Relaxed structures: amorphous Zn53Ge25Ga13Sn9 oxide

A learned potential made each cell by melting and quenching, and DFT then relaxed it at 0 K.

A cell of the glass, with its volume free (Ga6Ge10O59Sn4Zn22), relaxed in r2SCAN+rVV10:
101
Lattice="10.808 0 0 0 10.808 0 0 0 10.808" pbc="T T T"
O 10.292 2.766 0.005
O 7.304 4.42 0.007
O 2.002 10.74 0.243
Ge 4.226 8.179 0.278
O 9.895 10.026 0.587
O 2.831 2.541 0.655
Zn 5.985 5.833 0.676
O 6.28 1.464 0.868
Ge 8.815 8.387 0.92
Zn 1.008 8.999 1.029
O 2.718 8.034 1.151
O 7.605 6.91 1.293
Zn 6.713 3.264 1.523
Zn 0.648 6.063 1.543
O 2.521 5.405 1.62
O 10.225 7.674 1.716
O 5.143 4.393 1.76
O 5.072 7.701 1.84
Zn 2.399 0.896 1.86
Zn 10.211 2.974 1.918
O 7.631 9.388 1.909
Sn 3.354 3.67 2.149
Zn 7.359 0.466 2.154
Zn 10.325 0.253 2.276
Zn 8.781 5.759 2.444
O 8.886 1.582 2.551
O 10.418 4.777 2.614
Ga 3.252 6.821 2.558
O 0.818 1.735 2.667
Ga 6.731 7.977 2.755
O 1.067 9.903 2.86
O 3.864 1.647 2.987
O 7.587 4.19 3.047
O 1.554 7.11 3.387
O 8.17 7.139 3.73
O 6.355 0.752 3.941
O 2.462 3.734 3.975
O 4.236 6.351 4.065
Ge 1.342 8.69 4.078
Zn 0.67 4.718 4.24
Ge 4.904 1.654 4.388
O 6.114 8.709 4.425
Zn 9.087 1.736 4.509
Zn 1.422 2.027 4.533
O 5.263 3.402 4.643
Ge 6.897 4.091 4.646
O 2.979 9.03 4.836
O 8.875 10.604 4.758
O 10.562 3.012 5.061
Ga 7.075 10.238 5.116
Zn 3.603 4.796 5.309
Ge 8.15 6.691 5.402
Sn 4.6 7.745 5.444
O 6.718 5.631 5.527
O 0.294 8.584 5.454
O 7.891 3.021 5.63
O 9.508 5.563 5.647
O 1.539 5.598 5.762
O 1.481 0.648 5.899
O 4.317 1.122 5.931
Zn 9.643 9.598 6.226
Zn 0.209 6.856 6.255
Sn 3.11 10.403 6.394
O 8.358 8.026 6.471
Sn 9.562 3.739 6.691
O 4.199 6.305 6.739
O 4.684 9.173 6.82
O 3.152 3.688 6.92
O 7.028 10.563 6.875
Ga 1.878 4.863 7.443
Zn 0.547 1.089 7.618
O 9.621 1.969 7.564
Zn 8.246 0.732 7.968
O 0.264 4.159 7.971
O 10.35 7.011 8.039
O 10.04 10.316 8.009
Zn 6.275 9.229 8.097
Zn 3.87 2.626 8.213
O 2.48 9.928 8.201
O 8.413 4.658 8.313
O 6.499 7.31 8.281
Ga 4.999 6.256 8.392
Zn 8.396 7.045 8.386
O 5.396 4.421 8.632
O 2.244 6.182 8.687
O 2.054 1.58 8.857
O 7.018 2.206 8.986
Ge 7.002 3.961 9.155
O 4.508 1.174 9.299
Ge 0.748 6.828 9.315
O 7.103 10.432 9.5
Ge 3.004 0.052 9.601
Ga 10.128 9.466 9.581
Zn 10.013 4.235 9.672
O 0.878 8.476 9.906
Ge 6.159 0.973 9.997
O 8.772 8.22 9.951
O 4.69 6.71 10.22
O 4.414 9.664 10.215
Zn 1.249 2.355 10.439
O 0.041 5.767 10.51

A cell of the glass, with its volume free (Ga4Ge11O58Sn4Zn22), relaxed in r2SCAN+rVV10:
99
Lattice="10.762 0 0 0 10.762 0 0 0 10.762" pbc="T T T"
O 9.675 1.482 0.148
O 0.975 3.628 0.078
Zn 6.484 10.483 0.216
Ge 9.88 10.379 0.301
Zn 5.207 2.397 0.39
Ge 9.01 7 0.428
O 1.87 1 0.559
Zn 3.277 10.533 0.675
Ge 2.794 7.422 0.843
O 9.906 8.438 0.76
O 6.343 8.771 1.093
Ga 8.509 2.325 1.218
Ge 1.854 2.637 1.176
O 3.546 3.283 1.193
O 8.207 4.109 1.157
O 6.798 1.403 1.364
O 4.426 7.137 1.436
O 10.362 10.471 2.018
O 8.518 6.612 2.099
O 1.706 7.592 2.182
O 4.145 9.951 2.334
Ge 5.204 8.52 2.405
Ge 7.7 5.104 2.549
Zn 10.734 8.652 2.525
O 5.982 4.956 2.814
O 1.197 2.666 2.85
Zn 4.138 4 2.915
O 8.826 1.928 3.008
Ga 7.258 0.852 3.106
O 7.383 9.836 3.447
Zn 10.528 0.959 3.454
O 3.422 5.596 3.718
Zn 3.701 0.333 3.82
O 5.373 7.908 4.013
O 3.681 2.349 4.06
O 8.487 4.831 4.081
Sn 1.949 6.83 4.1
O 0.333 8.157 4.315
O 1.819 0.449 4.377
Zn 5.271 6.001 4.384
O 6.641 1.829 4.523
Ge 1.821 2.296 4.545
Zn 8.397 3.014 4.632
O 0.655 5.478 4.697
Zn 9.66 6.309 4.809
Ge 8.234 9.439 4.955
O 9.504 10.676 5.014
O 0.038 2.224 5.115
O 8.392 7.725 5.214
O 4.797 10.386 5.201
O 2.804 8.144 5.361
Zn 1.321 9.539 5.43
Ga 6.185 0.659 5.846
O 5.236 4.65 5.78
Zn 4.325 2.988 5.927
Ga 4.541 8.674 5.853
O 2.277 3.29 5.989
O 7.223 9.956 6.346
Zn 0.715 4.675 6.413
O 8.564 2.785 6.506
O 5.619 7.305 6.561
Sn 10.113 1.098 6.7
O 9.608 5.443 6.74
Zn 7.655 7.224 6.989
O 0.564 10.222 7.041
O 5.345 1.658 7.133
Ge 8.542 4.262 7.461
Sn 5.124 5.579 7.534
O 3.82 9.409 7.562
O 7.14 5.381 7.75
O 8.716 0.666 8.04
Zn 2.273 3.072 8.034
O 0.405 2.08 8.112
O 8.767 8.429 8.084
Zn 10.716 8.8 8.247
O 3.825 4.281 8.277
O 1.044 4.652 8.336
Sn 4.582 0.296 8.413
O 2.935 1.335 8.528
Ge 7.957 9.951 8.477
O 1.272 7.402 8.556
Zn 3.131 8.058 8.702
O 6.231 9.886 8.849
O 8.743 3.763 9.12
Zn 1.336 0.614 9.156
O 4.624 6.742 9.178
Ge 0.937 5.93 9.499
Zn 10.383 2.934 9.673
O 0.248 10.017 9.783
Zn 7.382 4.713 10.105
Zn 3.933 4.787 10.196
O 7.573 6.678 10.248
O 8.269 10.062 10.317
O 4.8 0.629 10.44
O 10.205 5.959 10.392
O 5.668 4.065 10.452
Zn 5.833 7.486 10.464
O 2.929 8.812 10.556
O 2.362 5.968 10.657

A cell of the glass, with its volume free (Ga6Ge10O57Sn3Zn22), relaxed in r2SCAN+rVV10:
98
Lattice="10.6445 0 0 0 10.6445 0 0 0 10.6445" pbc="T T T"
O 7.649 4.098 0.043
Zn 6.885 10.451 0.039
O 5.664 6.234 0.192
O 9.165 8.421 0.369
O 2.933 2.491 0.795
Ge 1.154 5.544 0.79
Ge 5.251 7.794 0.799
Zn 9.375 0.982 0.982
O 3.578 8.269 1.055
O 5.799 2.359 1.152
Zn 2.304 9.984 1.298
Ga 1.172 2.34 1.543
O 0.502 0.514 1.66
Ga 7.271 3.517 1.752
O 0.964 4.162 1.849
O 7.864 10.315 1.785
Ge 4.231 2.081 1.97
O 1.193 6.734 2.048
Sn 8.344 8.403 2.192
O 6.251 8.125 2.293
O 3.723 0.458 2.416
O 8.497 2.283 2.434
O 8.606 6.514 2.601
Zn 2.861 7.519 2.699
O 4.086 3.369 3.182
O 1.754 9.078 3.174
O 6.738 4.419 3.256
Zn 7.459 0.577 3.419
Zn 0.526 5.401 3.425
Zn 10.487 0.291 3.453
O 1.458 2.002 3.461
O 9.451 9.169 3.724
O 9.468 4.439 3.799
O 5.955 1.736 3.932
O 4.223 6.949 3.88
Zn 2.558 0.104 4.016
Ge 5.589 3.468 4.184
Ga 5.766 7.948 4.195
Ga 8.846 2.822 4.303
Ge 8.618 5.953 4.318
O 1.974 4.803 4.559
O 6.619 9.67 4.585
O 9.166 1.045 4.724
O 10.318 6.682 4.701
Ge 1.826 3.098 4.765
Sn 0.496 8.506 4.791
O 7.161 6.867 4.919
Zn 5.295 0.429 5.187
O 0.919 10.449 5.163
Zn 3.301 5.98 5.313
O 3.732 10.051 5.394
O 7.594 3.109 5.646
O 5.106 4.369 5.614
O 3.071 2.382 5.725
Zn 8.195 9.393 5.697
O 0.355 2.942 5.849
O 2.143 7.72 5.8
Zn 10.603 1.027 6.245
O 8.744 5.388 6.176
O 5.121 7.845 6.211
Ge 3.555 8.637 6.386
Zn 5.981 6.123 6.452
O 9.769 8.518 6.474
O 5.186 1.606 6.741
Ga 9.702 6.732 7.041
Sn 3.979 3.454 7.161
Ge 7.968 3.957 7.155
O 3.443 5.454 7.216
O 7.676 10.561 7.28
Ga 0.556 3.988 7.417
O 0.609 5.805 7.458
Ge 6.469 1.101 7.792
O 6.743 5.082 7.842
O 0.293 0.396 8.06
O 9.505 3.684 8.111
O 3.189 8.835 8.096
O 7.307 2.577 8.237
O 2.008 3.15 8.289
Zn 2.199 6.454 8.415
Zn 9.132 0.284 8.554
O 8.685 6.865 8.703
Zn 1.385 9.508 8.7
O 4.653 3.47 9.001
O 5.616 0.73 9.297
Zn 1.401 1.548 9.33
O 0.764 7.817 9.299
Zn 4.186 9.979 9.472
Zn 7.011 5.813 9.61
Zn 6.204 2.816 9.892
Ge 9.871 7.266 9.936
Zn 3.13 3.813 10.025
O 2.393 10.607 10.039
O 8.323 0.902 10.082
Zn 9.44 3.688 10.082
O 2.396 5.544 10.214
O 5.732 9.006 10.259
O 0.157 2.443 10.559
O 10.223 5.628 10.585

A cell of the glass, with its volume free (Ga6Ge10O59Sn4Zn22), relaxed in r2SCAN+rVV10:
101
Lattice="10.8993 0 0 0 10.8993 0 0 0 10.8993" pbc="T T T"
O 8.919 4.361 0.002
Zn 2.916 7.709 0.249
O 0.652 3.274 0.337
O 6.827 0.282 0.466
O 4.098 9.503 0.496
O 4.187 1.665 0.634
O 6.102 6.182 0.566
O 1.105 8.4 0.891
Ga 0.325 10.106 1.105
O 1.583 0.609 1.187
Zn 1.656 4.936 1.209
Ga 7.78 3.497 1.273
Zn 9.564 5.622 1.334
O 9.455 10.813 1.264
O 8.893 7.446 1.386
Ge 1.154 2.27 1.664
O 2.752 6.434 1.771
O 6.3 8.721 1.898
O 2.513 3.339 2.113
Sn 7.079 6.901 2.217
Ge 4.782 9.494 2.176
O 8.195 2.048 2.373
Ga 3.967 2.188 2.432
O 7.829 4.977 2.373
O 0.013 5.15 2.645
Zn 1.725 7.897 2.705
O 5.029 0.196 2.85
O 5.596 2.93 2.911
Zn 9.65 8.443 2.894
O 0.008 2.103 2.971
Ga 9.595 0.675 3.089
O 10.813 9.985 3.064
Zn 3.996 6.338 3.151
O 3.611 8.629 3.183
Sn 6.644 1.246 3.372
O 5.755 6.193 3.594
O 7.946 10.667 3.745
O 2.929 1.463 3.794
Zn 6.525 4.446 3.881
O 0.344 7.532 3.959
O 8.211 7.532 3.952
Ge 0.11 5.817 4.273
O 2.784 6.546 4.759
Zn 0.351 2.454 4.868
O 9.902 0.896 5.02
O 7.991 4.092 5.008
O 1.053 4.505 5.113
Zn 3.333 8.502 5.148
O 6.441 1.652 5.322
O 2.135 10.044 5.321
Ge 2.78 0.798 5.359
Zn 0.201 10.145 5.358
Ge 8.758 7.505 5.606
Ga 8.271 10.677 5.607
Ge 2.595 5.184 5.84
O 9.945 6.143 5.75
O 9.415 9.15 5.8
O 3.959 4.175 6.027
O 1.609 1.864 6.181
O 6.618 9.968 6.384
Sn 7.688 2.984 6.523
O 3.927 0.88 6.7
O 4.278 8.147 6.719
O 7.745 7.254 6.995
Zn 6.089 8.199 7.046
O 8.135 1.054 7.079
Sn 5.848 0.735 7.176
O 0.13 10.581 7.434
O 2.121 5.867 7.463
O 6.075 2.701 7.749
Zn 9.866 5.443 7.738
Zn 4.724 4.122 7.805
Zn 2.517 1.946 7.917
O 8.611 3.99 7.956
Zn 3.113 7.576 8.032
Zn 9.466 0.367 8.272
O 0.282 4.004 8.385
O 5.956 5.323 8.727
O 3.072 3.584 8.831
Ge 1.086 10.119 8.81
Ge 1.761 4.772 8.899
Zn 8.375 8.073 8.898
O 1.719 8.494 8.927
O 9.829 6.918 8.985
O 2.318 0.438 9.106
O 5.395 0.396 9.131
O 6.362 8.075 9.248
Zn 7.435 4.236 9.446
O 8.237 9.958 9.393
O 3.886 6.927 9.71
O 9.091 1.569 9.814
Zn 10.15 3.207 9.884
Ge 5.583 6.584 9.879
Zn 0.324 7.525 10.097
O 10.833 10.108 10.128
Zn 5.948 9.693 10.228
O 1.464 5.808 10.281
Ga 5.721 1.603 10.545
Ge 8.501 0.189 10.741
Zn 3.093 0.269 10.841
O 6.568 3.162 10.808

A cell of the glass, with its volume free (Ga6Ge11O59Sn3Zn22), relaxed in r2SCAN+rVV10:
101
Lattice="10.8098 0 0 0 10.8098 0 0 0 10.8098" pbc="T T T"
Ga 10.686 4.681 0.064
O 5.701 8.265 0.093
O 0.594 2.994 0.202
O 1.515 5.724 0.283
O 9.461 9.184 0.41
O 7.127 10.662 0.475
O 4.185 5.622 0.743
Ga 2.346 2.946 0.763
Zn 0.776 9.187 0.799
O 5.112 1.73 1.045
Ge 8.906 10.75 1.087
Zn 8.981 7.567 1.165
O 7.351 6.221 1.269
O 9.876 5.673 1.438
Zn 5.462 6.867 1.387
Zn 6.139 9.442 1.604
O 2.485 1.285 1.712
O 8.214 3.385 1.879
O 0.074 10.59 1.934
Sn 2.557 5.979 2.023
O 4.289 9.955 2.041
O 1.75 7.951 2.149
Ge 4.204 0.887 2.225
O 2.729 3.958 2.236
Ge 8.385 5.073 2.21
O 8.413 0.479 2.756
Ge 1.117 0.789 2.871
O 4.209 6.884 2.945
O 9.392 7.86 3.039
Zn 9.147 2.216 3.18
O 0.299 2.307 3.178
Zn 3.271 8.719 3.169
O 6.786 8.947 3.38
Zn 0.363 7.437 3.496
O 1.305 5.623 3.661
Zn 1.561 3.669 3.764
O 4.574 1.261 3.887
O 8.136 5.488 3.888
O 2.054 10.72 4.033
Sn 7.899 7.54 4.276
Zn 7.394 10.589 4.362
Zn 4.74 5.841 4.539
O 5.475 4.103 4.656
Ga 3.676 0.089 5.029
O 8.738 2.903 4.988
O 3.721 9.039 5.053
Zn 7.25 4.101 5.207
O 0.729 7.714 5.341
O 2.496 3.034 5.378
O 6.361 6.851 5.394
Zn 4.444 2.904 5.719
Zn 1.487 5.745 5.732
O 5.951 10.307 5.81
O 8.552 0.277 5.903
O 0.245 1.446 5.855
O 3.344 6.337 5.852
O 8.616 8.341 5.959
Zn 5.352 8.456 5.977
Ge 9.354 1.772 6.193
Zn 2.444 8.202 6.299
O 4.003 1.005 6.606
Ge 1.291 2.662 6.604
O 0.442 4.238 6.561
Ga 10.318 7.675 6.722
O 9.323 6.122 6.87
O 6.486 1.977 7.055
Zn 7.382 6.647 7.177
O 7.487 4.451 7.35
Zn 8.48 9.784 7.336
Ge 5.71 0.408 7.355
Zn 4.39 5.902 7.397
O 4.682 3.927 7.489
O 2.331 9.696 7.641
O 1.254 7.109 7.666
O 5.342 7.616 7.759
O 9.474 2.443 7.855
Sn 9.605 4.471 7.885
O 10.261 9.171 7.903
O 1.595 2.086 8.224
Ge 6.244 3.418 8.183
Zn 2.931 0.697 8.348
O 6.865 10.054 8.325
Ge 1.004 9.371 8.732
O 4.772 0.449 8.983
O 3.217 5.846 8.998
O 7.77 7.307 9.004
O 0.256 5.217 9.107
Ga 6.286 8.431 9.181
Ge 1.553 6.435 9.319
O 5.854 4.849 9.515
O 6.735 2.427 9.625
Zn 0.171 1.571 9.683
O 8.903 4.402 9.913
O 1.099 10.678 9.905
O 1.259 8.099 9.997
Ge 4.167 4.747 10.054
Zn 7.478 5.783 10.091
O 3.468 3.174 10.151
Ga 5.901 0.956 10.389
O 9.36 1.231 10.787
Zn 8.242 2.769 10.781

A cell of the glass, with its volume free (Ga4Ge11O58Sn4Zn22), relaxed in r2SCAN+rVV10:
99
Lattice="10.6931 0 0 0 10.6931 0 0 0 10.6931" pbc="T T T"
O 4.268 10.415 0.01
O 7.001 3.533 0.336
Zn 3.132 5.199 0.427
O 1.259 5.974 0.42
O 7.473 9.535 0.365
Sn 0.235 8.541 0.562
Zn 4.297 1.61 0.743
Ge 7.694 7.835 0.75
O 10.147 10.323 0.919
O 3.383 3.352 0.994
O 0.575 2.818 1.178
O 8.252 1.241 1.365
Zn 10.558 4.696 1.42
O 9.319 7.512 1.421
O 4.041 6.227 1.85
O 6.657 7.452 2.118
Ga 2.184 2.676 2.176
Sn 7.027 2.671 2.182
O 2.635 0.896 2.312
O 5.434 1.526 2.317
O 1.001 8.531 2.468
Ge 5.623 6.108 2.571
Zn 2.744 7.551 2.693
O 6.63 4.675 2.811
Zn 9.051 0.507 2.974
O 9.677 4.286 3.032
O 4.105 9.006 3.232
Zn 1.297 10.509 3.151
Zn 4.247 0.315 3.29
Zn 10.051 7.796 3.312
O 1.751 3.796 3.563
O 10.667 1.222 3.805
O 8.048 2.157 3.801
O 9.167 9.486 3.986
Zn 8.259 5.073 4.065
O 2.201 6.648 4.303
O 5.363 6.592 4.313
Sn 0.003 3.145 4.397
O 8.849 6.856 4.512
Ge 4.917 8.329 4.617
Zn 2.872 4.895 4.766
O 4.603 3.65 5.027
O 6.367 9.209 5.035
O 3.798 0.864 5.137
Ga 8.077 8.438 5.118
O 1.572 10.042 5.052
Zn 1.841 8.076 5.532
Zn 7.729 1.872 5.62
O 7.374 4.262 5.647
Zn 10.306 10.145 5.555
O 10.026 4.526 5.816
Zn 5.651 5.102 5.773
Ge 4.619 2.183 6.004
O 1.178 2.568 5.956
O 3.809 8.394 5.964
O 8.577 0.201 6.346
O 0.081 8.192 6.325
Sn 2.109 0.79 6.425
Zn 10.104 6.406 6.397
O 6.113 1.501 6.603
O 3.009 5.023 6.74
O 8.093 8.334 6.963
Zn 6.876 10.174 6.951
O 9.031 2.554 7.104
Ge 8.462 4.205 7.053
Zn 1.265 4.042 7.212
O 3.395 2.174 7.303
O 5.476 6.247 7.301
O 0.445 0.258 7.367
Ga 4.133 8.766 7.731
O 8.651 5.794 7.771
Ga 9.502 0.931 7.906
O 0.729 5.782 7.929
Ge 3.857 5.901 8
Zn 9.843 8.642 7.983
Zn 7.018 7.2 8.085
O 3.019 10.225 8.052
O 5.835 9.177 8.241
O 7.124 3.858 8.448
O 3.27 7.426 8.582
O 9.165 10.106 9.03
Zn 3.334 3.048 9.079
O 1.361 3.508 9.15
O 3.978 4.875 9.401
O 7.299 0.979 9.526
Ge 6.584 2.598 9.546
O 4.937 2.117 9.615
Ge 0.261 5.899 9.58
O 10.306 7.587 9.59
O 9.776 1.733 9.716
Ge 2.751 10.312 9.829
Zn 7.9 5.067 9.896
Zn 5.975 10.173 9.908
O 2.028 1.188 10.071
O 7.199 6.859 10.072
Ge 0.655 2.309 10.202
O 9.744 4.827 10.321
O 1.984 8.936 10.495
Ge 8.763 0.272 10.605
